Relaxed structures from a DFT study of the Σ67 (337)[1-10] symmetric tilt grain boundary in fcc Au

They can include metastable forms and reference structures, such as a clean host or a free molecule. Learned potentials proposed many of the starting structures, and made any amorphous part.

One form of the boundary (Au56), relaxed in r2SCAN:
{"group": "Cmc2_1", "cell": {"a": 2.916, "b": 23.872, "c": 28.474}, "sites": [["Au", "4a", 0, 0.0112, 0.9813], ["Au", "4a", 0, 0.0258, 0.3142], ["Au", "4a", 0, 0.0403, 0.1479], ["Au", "4a", 0, 0.0751, 0.5771], ["Au", "4a", 0, 0.0857, 0.8533], ["Au", "4a", 0, 0.11, 0.3947], ["Au", "4a", 0, 0.122, 0.0298], ["Au", "4a", 0, 0.1514, 0.21], ["Au", "4a", 0, 0.1521, 0.7141], ["Au", "4a", 0, 0.181, 0.5309], ["Au", "4a", 0, 0.1936, 0.8955], ["Au", "4a", 0, 0.2182, 0.3506], ["Au", "4a", 0, 0.2289, 0.0748], ["Au", "4a", 0, 0.2566, 0.6639], ["Au", "4a", 0, 0.2619, 0.7614], ["Au", "4a", 0, 0.2877, 0.4854], ["Au", "4a", 0, 0.3013, 0.9404], ["Au", "4a", 0, 0.3265, 0.3046], ["Au", "4a", 0, 0.3345, 0.1226], ["Au", "4a", 0, 0.3627, 0.619], ["Au", "4a", 0, 0.3698, 0.8037], ["Au", "4a", 0, 0.3953, 0.4413], ["Au", "4a", 0, 0.4086, 0.986], ["Au", "4a", 0, 0.4353, 0.2656], ["Au", "4a", 0, 0.4403, 0.1674], ["Au", "4a", 0, 0.453, 0.731], ["Au", "4a", 0, 0.4735, 0.5647], ["Au", "4a", 0, 0.4934, 0.8979]]}

One form of the boundary (Au56), relaxed in r2SCAN:
{"group": "Cmc2_1", "cell": {"a": 2.916, "b": 23.872, "c": 28.475}, "sites": [["Au", "4a", 0, 0.0066, 0.1117], ["Au", "4a", 0, 0.0265, 0.445], ["Au", "4a", 0, 0.0469, 0.2786], ["Au", "4a", 0, 0.0598, 0.8422], ["Au", "4a", 0, 0.0648, 0.744], ["Au", "4a", 0, 0.0913, 0.0235], ["Au", "4a", 0, 0.1047, 0.5683], ["Au", "4a", 0, 0.1301, 0.2059], ["Au", "4a", 0, 0.1372, 0.3907], ["Au", "4a", 0, 0.1655, 0.887], ["Au", "4a", 0, 0.1736, 0.705], ["Au", "4a", 0, 0.1987, 0.0692], ["Au", "4a", 0, 0.2123, 0.5242], ["Au", "4a", 0, 0.2379, 0.2482], ["Au", "4a", 0, 0.2433, 0.3457], ["Au", "4a", 0, 0.2711, 0.9348], ["Au", "4a", 0, 0.2819, 0.659], ["Au", "4a", 0, 0.3063, 0.1141], ["Au", "4a", 0, 0.3191, 0.4787], ["Au", "4a", 0, 0.3478, 0.2955], ["Au", "4a", 0, 0.3487, 0.7996], ["Au", "4a", 0, 0.378, 0.9798], ["Au", "4a", 0, 0.3901, 0.6148], ["Au", "4a", 0, 0.4142, 0.1563], ["Au", "4a", 0, 0.4249, 0.4324], ["Au", "4a", 0, 0.4598, 0.8617], ["Au", "4a", 0, 0.4743, 0.6954], ["Au", "4a", 0, 0.4888, 0.0283]]}

One form of the boundary (Au50), relaxed in r2SCAN:
{"group": "P2_1", "cell": {"a": 2.916, "b": 25.334, "c": 12.025, "beta": 96.97}, "sites": [["Au", "2a", 0.0136, 0.369, 0.0278], ["Au", "2a", 0.0284, 0.1589, 0.055], ["Au", "2a", 0.0532, 0.5671, 0.1079], ["Au", "2a", 0.0685, 0.9583, 0.1358], ["Au", "2a", 0.0963, 0.7634, 0.1934], ["Au", "2a", 0.1076, 0.3041, 0.2129], ["Au", "2a", 0.1227, 0.4137, 0.2467], ["Au", "2a", 0.138, 0.1072, 0.2743], ["Au", "2a", 0.1627, 0.6097, 0.3269], ["Au", "2a", 0.18, 0.9118, 0.3589], ["Au", "2a", 0.2101, 0.2542, 0.4189], ["Au", "2a", 0.2306, 0.4581, 0.4625], ["Au", "2a", 0.2479, 0.0581, 0.4942], ["Au", "2a", 0.2725, 0.6566, 0.5467], ["Au", "2a", 0.2935, 0.8548, 0.5865], ["Au", "2a", 0.3048, 0.3159, 0.6109], ["Au", "2a", 0.3174, 0.2066, 0.6331], ["Au", "2a", 0.3412, 0.5088, 0.6837], ["Au", "2a", 0.357, 0.0124, 0.7127], ["Au", "2a", 0.3825, 0.7057, 0.7668], ["Au", "2a", 0.4124, 0.3608, 0.8251], ["Au", "2a", 0.4272, 0.166, 0.8529], ["Au", "2a", 0.451, 0.5573, 0.9037], ["Au", "2a", 0.4657, 0.9677, 0.9301], ["Au", "2a", 0.491, 0.7644, 0.9836]]}

One form of the boundary (Au54), relaxed in r2SCAN:
{"group": "Cmc2_1", "cell": {"a": 2.916, "b": 23.872, "c": 27.636}, "sites": [["Au", "4a", 0, 0.0206, 0.6707], ["Au", "4a", 0, 0.0343, 0.4898], ["Au", "4a", 0, 0.0462, 0.8516], ["Au", "4a", 0, 0.0666, 0.3135], ["Au", "4a", 0, 0.0711, 0.0371], ["Au", "4a", 0, 0.0853, 0.2161], ["Au", "4a", 0, 0.1243, 0.6152], ["Au", "4a", 0, 0.1427, 0.4388], ["Au", "4a", 0, 0.1515, 0.9025], ["Au", "4a", 0, 0.1758, 0.0898], ["Au", "4a", 0, 0.1897, 0.2701], ["Au", "4a", 0, 0.2116, 0.7436], ["Au", "4a", 0, 0.2302, 0.5529], ["Au", "4a", 0, 0.2573, 0.9578], ["Au", "4a", 0, 0.2592, 0.3607], ["Au", "4a", 0, 0.2794, 0.1475], ["Au", "4a", 0, 0.3162, 0.6812], ["Au", "4a", 0, 0.3348, 0.4969], ["Au", "4a", 0, 0.3415, 0.8526], ["Au", "4a", 0, 0.3625, 0.3078], ["Au", "4a", 0, 0.3678, 0.0261], ["Au", "4a", 0, 0.3821, 0.2065], ["Au", "4a", 0, 0.4215, 0.6271], ["Au", "4a", 0, 0.4396, 0.4454], ["Au", "4a", 0, 0.4541, 0.9008], ["Au", "4a", 0, 0.4738, 0.0796], ["Au", "4a", 0, 0.4818, 0.2619]]}

The cleaved cell (Au54), relaxed in r2SCAN:
54
Lattice="2.9164 0 0 1.4582 11.9361 0 0 0 40.6356" pbc="T T F"
Au 1.459 9.841 7.323
Au 1.459 2.716 7.401
Au 2.917 7.459 7.573
Au 1.459 0.076 8.312
Au 2.917 4.851 8.461
Au 2.917 2.121 9.789
Au 2.917 9.368 9.788
Au 1.459 6.795 10.02
Au 1.459 11.503 10.977
Au 1.459 4.2 11.134
Au 1.459 8.794 12.172
Au 1.459 1.637 12.33
Au 2.917 6.282 12.524
Au 2.917 10.965 13.448
Au 2.917 3.702 13.694
Au 2.917 8.288 14.61
Au 2.917 1.127 14.878
Au 1.459 5.79 15.075
Au 1.459 10.446 15.889
Au 1.459 3.216 16.22
Au 1.459 7.807 17.053
Au 1.459 0.585 17.416
Au 2.917 5.304 17.723
Au 1.459 10.214 18.624
Au 1.459 3.063 18.965
Au 2.917 7.837 19.489
Au 2.917 0.77 19.961
Au 1.459 5.53 20.363
Au 2.917 10.374 21.081
Au 2.917 3.241 21.473
Au 1.459 8.015 21.976
Au 1.459 0.932 22.498
Au 2.917 5.713 22.932
Au 1.459 10.54 23.539
Au 1.459 3.413 23.979
Au 2.917 8.197 24.474
Au 2.917 1.096 25.011
Au 1.459 5.882 25.465
Au 2.917 10.7 26.018
Au 2.917 3.571 26.497
Au 1.459 8.37 26.977
Au 1.459 1.266 27.519
Au 2.917 6.054 27.972
Au 1.459 10.872 28.496
Au 1.459 3.739 29.022
Au 2.917 8.533 29.506
Au 2.917 1.47 30.043
Au 1.459 6.228 30.451
Au 2.917 11.022 30.936
Au 2.917 4.03 31.665
Au 1.459 8.909 32.24
Au 1.459 1.85 32.598
Au 2.917 6.605 32.846
Au 1.459 11.52 33.313

The cleaved cell (Au54), relaxed in r2SCAN:
54
Lattice="2.9164 0 0 1.4582 11.9361 0 0 0 40.6356" pbc="T T F"
Au 2.917 10.94 6.891
Au 2.917 1.323 7.568
Au 2.917 8.357 8.097
Au 1.459 3.533 8.462
Au 2.917 5.79 9.279
Au 1.459 10.591 9.269
Au 1.459 1.005 10.143
Au 1.459 7.935 10.566
Au 2.917 3.338 11.034
Au 2.917 10.339 11.663
Au 1.459 5.554 12.086
Au 2.917 0.788 12.613
Au 2.917 7.838 13.09
Au 1.459 3.097 13.577
Au 1.459 10.179 14.098
Au 2.917 5.371 14.649
Au 1.459 0.6 15.099
Au 1.459 7.669 15.615
Au 2.917 2.909 16.106
Au 2.917 10.039 16.537
Au 1.459 5.202 17.216
Au 2.917 0.449 17.638
Au 2.917 7.508 18.109
Au 1.459 2.74 18.622
Au 1.459 9.884 18.979
Au 2.917 4.98 19.854
Au 1.459 0.255 20.181
Au 1.459 7.481 20.548
Au 1.459 2.902 21.378
Au 1.459 10.123 21.718
Au 1.459 5.47 22.511
Au 2.917 0.804 22.703
Au 2.917 7.969 22.998
Au 2.917 3.374 23.901
Au 2.917 10.623 24.153
Au 2.917 5.957 25.051
Au 1.459 1.279 25.251
Au 1.459 8.465 25.471
Au 1.459 3.851 26.434
Au 1.459 11.114 26.618
Au 1.459 6.468 27.543
Au 2.917 1.765 27.797
Au 2.917 8.975 27.932
Au 2.917 4.357 28.936
Au 2.917 11.601 29.125
Au 2.917 7.018 30.076
Au 1.459 2.204 30.327
Au 1.459 9.473 30.378
Au 1.459 4.925 31.359
Au 2.917 0.224 31.838
Au 2.917 2.822 32.777
Au 1.459 7.628 32.847
Au 2.917 9.993 32.803
Au 2.917 5.415 33.745

The cleaved cell (Au54), relaxed in r2SCAN under constraints:
54
Lattice="2.9164 0 0 1.4582 11.9361 0 0 0 40.6356" pbc="T T F"
Au 2.917 11.013 6.707
Au 2.917 1.374 7.465
Au 2.917 8.427 7.891
Au 1.458 3.574 8.379
Au 2.917 5.856 9.103
Au 1.458 10.671 9.087
Au 1.458 1.054 10.067
Au 1.458 8.029 10.347
Au 2.917 3.357 10.966
Au 2.917 10.451 11.488
Au 1.458 5.619 11.845
Au 2.917 0.863 12.585
Au 2.917 7.938 12.84
Au 1.458 3.158 13.535
Au 1.458 10.239 13.923
Au 2.917 5.495 14.358
Au 1.458 0.627 15.098
Au 1.458 7.74 15.38
Au 2.917 2.968 16.079
Au 2.917 10.061 16.409
Au 1.458 5.267 16.973
Au 2.917 0.491 17.614
Au 2.917 7.549 17.906
Au 1.458 2.815 18.604
Au 1.458 9.899 18.869
Au 2.917 5.052 19.63
Au 1.458 0.434 20.134
Au 1.458 7.409 20.362
Au 1.458 3.282 21.404
Au 1.458 10.346 21.56
Au 2.917 1.104 22.613
Au 2.917 8.153 22.641
Au 1.458 5.749 22.864
Au 2.917 3.617 24.02
Au 2.917 10.841 23.974
Au 1.458 8.528 25.023
Au 1.458 1.443 25.205
Au 2.917 6.143 25.548
Au 1.458 11.118 26.432
Au 1.458 3.944 26.629
Au 2.917 8.779 27.436
Au 2.917 1.697 27.74
Au 1.458 6.439 28.099
Au 2.917 11.374 28.906
Au 2.917 4.164 29.133
Au 1.458 9.139 29.894
Au 1.458 1.86 30.302
Au 2.917 6.793 30.588
Au 1.458 4.502 31.544
Au 1.458 11.67 31.641
Au 2.917 9.406 32.427
Au 2.917 2.295 32.782
Au 1.458 7.168 33.2
Au 2.917 4.873 33.929

The cleaved cell (Au54), relaxed in r2SCAN under constraints:
54
Lattice="2.9164 0 0 1.4582 11.9361 0 0 0 40.6356" pbc="T T F"
Au 2.917 1.502 7.159
Au 2.917 8.549 7.46
Au 1.458 3.765 7.852
Au 1.458 10.825 8.192
Au 2.917 5.97 8.671
Au 1.458 0.995 9.547
Au 1.458 8.155 9.856
Au 2.917 3.339 10.437
Au 2.917 10.45 10.869
Au 1.458 5.63 11.292
Au 2.917 0.839 12.025
Au 2.917 7.954 12.317
Au 1.458 3.15 12.993
Au 1.458 10.239 13.366
Au 2.917 5.495 13.801
Au 1.458 0.627 14.541
Au 1.458 7.74 14.823
Au 2.917 2.968 15.523
Au 2.917 10.061 15.852
Au 1.458 5.267 16.417
Au 2.917 0.491 17.058
Au 2.917 7.549 17.349
Au 1.458 2.815 18.047
Au 1.458 9.899 18.313
Au 2.917 5.052 19.073
Au 1.458 0.434 19.578
Au 1.458 7.409 19.805
Au 1.458 3.282 20.847
Au 1.458 10.346 21.004
Au 2.917 1.104 22.056
Au 2.917 8.153 22.084
Au 1.458 5.749 22.307
Au 2.917 10.841 23.418
Au 2.917 3.617 23.463
Au 1.458 8.528 24.466
Au 1.458 1.443 24.649
Au 2.917 6.143 24.991
Au 1.458 11.118 25.875
Au 1.458 3.944 26.072
Au 2.917 8.779 26.879
Au 2.917 1.697 27.184
Au 1.458 6.438 27.577
Au 2.917 11.327 28.325
Au 2.917 4.175 28.613
Au 1.458 8.995 29.35
Au 1.458 1.881 29.722
Au 2.917 6.684 30.142
Au 1.458 11.549 30.779
Au 1.458 4.358 31.09
Au 2.917 9.346 31.948
Au 2.917 2.26 32.443
Au 1.458 7.121 32.723
Au 2.917 11.919 33.174
Au 2.917 4.873 33.476
